Relaxed surfaces of GaPS2Se2 (C2)

Miller indices refer to the conventional cell with roughly a = 7.9 Å, b = 9.0 Å, c = 5.6 Å, beta = 135.0°. A slab's termination, or an adsorbate's site, needn't be the most stable one. Unless it was free, the lattice is the bulk crystal's, which may come from another functional.

A (10-1) slab (5 Ga, 5 P, 10 S and 10 Se atoms), relaxed in r2SCAN+rVV10:
30
Lattice="5.5607 0 0 0 9.0965 0 0 0 27.5932" pbc="T T F"
Se 4.063 7.977 6.841
S 1.566 5.599 6.985
P 2.69 6.688 8.094
Ga 5.263 8.675 8.721
S 4.081 5.808 9.391
Se 1.246 3.433 9.577
Se 1.734 8.092 9.624
S 4.241 1.24 9.867
Ga 2.838 4.647 10.941
P 0.051 2.275 11.031
S 1.319 1.188 12.221
Se 4.364 3.478 12.393
Se 4.08 7.961 12.416
S 1.571 5.723 12.568
Ga 0.06 0.062 13.797
P 2.84 6.768 13.797
S 4.109 5.723 15.025
Se 1.316 3.478 15.2
Se 1.6 7.961 15.177
S 4.361 1.188 15.372
P 0.068 2.275 16.563
Ga 2.842 4.647 16.653
S 1.439 1.24 17.727
Se 4.434 3.433 18.016
Se 3.946 8.092 17.969
S 1.599 5.808 18.202
Ga 0.416 8.675 18.872
P 2.99 6.688 19.499
S 4.113 5.599 20.608
Se 1.617 7.977 20.752

A (20-1) slab (8 Ga, 8 P, 16 S and 16 Se atoms), relaxed in r2SCAN+rVV10:
48
Lattice="7.8154 0 0 0 9.0965 0 0 0 29.396" pbc="T T F"
Se 1.778 0.925 6.621
Se 6.676 6.685 6.588
Ga 0.296 8.419 7.305
S 3.683 3.247 8.177
P 2.059 2.273 8.52
S 0.24 3.28 8.578
S 4.277 8.005 8.629
P 6.063 7.004 8.76
S 7.644 8.139 9.451
Se 5.701 5.368 10.167
Se 1.899 1.118 10.433
Ga 0.081 4.414 10.576
Ga 3.975 9.073 10.667
Se 5.979 1.292 10.821
Se 2.127 5.67 10.785
S 3.846 7.892 12.645
P 5.952 2.391 12.715
S 7.723 3.434 12.665
S 4.22 3.487 12.711
P 2.069 6.853 12.667
S 0.337 7.964 12.682
Se 5.915 1.203 14.576
Se 1.994 5.754 14.584
Ga 0.196 0.037 14.67
Ga 4.076 4.585 14.726
Se 2.278 1.206 14.812
Se 6.172 5.751 14.82
P 2.203 2.305 16.729
S 3.936 3.416 16.714
P 6.135 6.94 16.681
S 0.052 8.035 16.685
S 4.365 7.982 16.731
S 0.426 3.344 16.751
Se 2.146 1.122 18.611
Se 6.108 5.84 18.575
Ga 0.297 4.525 18.729
Ga 4.191 8.963 18.82
Se 2.374 5.666 18.963
Se 6.387 0.82 19.229
S 4.443 3.591 19.945
P 6.025 2.456 20.636
S 7.811 3.457 20.767
S 4.032 7.828 20.818
P 2.214 6.821 20.876
S 0.589 7.795 21.219
Ga 3.976 3.871 22.091
Se 5.411 2.137 22.808
Se 2.495 5.473 22.775

A (22-1) slab (5 Ga, 5 P, 10 S and 10 Se atoms), relaxed in r2SCAN+rVV10 with the first 12 atoms held:
30
Lattice="5.9687 0 0 -0.1193 7.8144 0 0 0 28.6226" pbc="T T F"
Se 0.05 5.818 12.818
S 3.134 0.304 12.86
Se 0.005 2.181 12.937
S 3.008 3.789 12.945
Ga 0.977 0.106 13.633
P 3.882 2.059 13.592
Se 3.576 1.964 15.763
S 0.572 4.264 15.804
Se 3.411 6.141 15.882
S 0.445 7.749 15.89
P 1.32 6.019 16.536
Ga 4.383 4.066 16.578
S 2.478 3.581 6.517
Se 5.499 2.285 6.95
S 2.597 0.153 6.984
P 3.327 2.078 7.388
Ga 0.815 0.787 8.261
Se 2.835 1.866 9.647
S 5.58 4.159 9.898
Se 2.469 6.021 9.945
S 5.424 7.589 9.867
P 0.386 5.905 10.63
Ga 3.411 3.962 10.687
S 4.138 0.504 18.653
Se 0.933 6.105 18.731
S 3.937 3.977 18.819
Ga 1.932 0.487 18.94
Se 0.913 2.521 19.245
P 4.661 2.237 19.732
Se 4.164 2.225 21.738

A (10-1) slab (7 Ga, 7 P, 14 S and 14 Se atoms), relaxed in r2SCAN+rVV10 with the first 14 atoms held:
42
Lattice="5.5607 0 0 0 9.0965 0 0 0 33.0239" pbc="T T F"
Ga 0.06 0.018 13.797
P 2.84 6.776 13.797
S 4.133 5.712 14.968
Se 1.313 3.399 15.116
Se 1.616 7.947 15.192
S 4.357 1.163 15.341
P 0.089 2.228 16.512
Ga 2.87 4.566 16.512
S 1.382 1.163 17.683
Se 4.123 7.947 17.831
Se 4.426 3.399 17.908
S 1.606 5.712 18.056
Ga 0.119 0.018 19.227
P 2.899 6.776 19.227
Se 4.055 7.954 6.833
S 1.558 5.575 6.983
P 2.682 6.667 8.088
Ga 5.256 8.647 8.714
S 4.072 5.789 9.387
Se 1.241 3.414 9.576
Se 1.725 8.066 9.62
S 4.236 1.223 9.843
Ga 2.827 4.634 10.942
P 0.042 2.247 11.022
S 1.308 1.153 12.207
Se 4.358 3.456 12.383
Se 4.073 7.957 12.403
S 1.568 5.719 12.575
S 4.171 5.719 20.449
Se 1.381 3.456 20.64
Se 1.666 7.957 20.621
S 4.431 1.153 20.817
P 0.137 2.247 22.002
Ga 2.912 4.634 22.081
S 1.503 1.223 23.181
Se 4.499 3.414 23.448
Se 4.014 8.066 23.404
S 1.667 5.789 23.636
Ga 0.484 8.647 24.31
P 3.058 6.667 24.935
S 4.182 5.575 26.041
Se 1.685 7.954 26.191
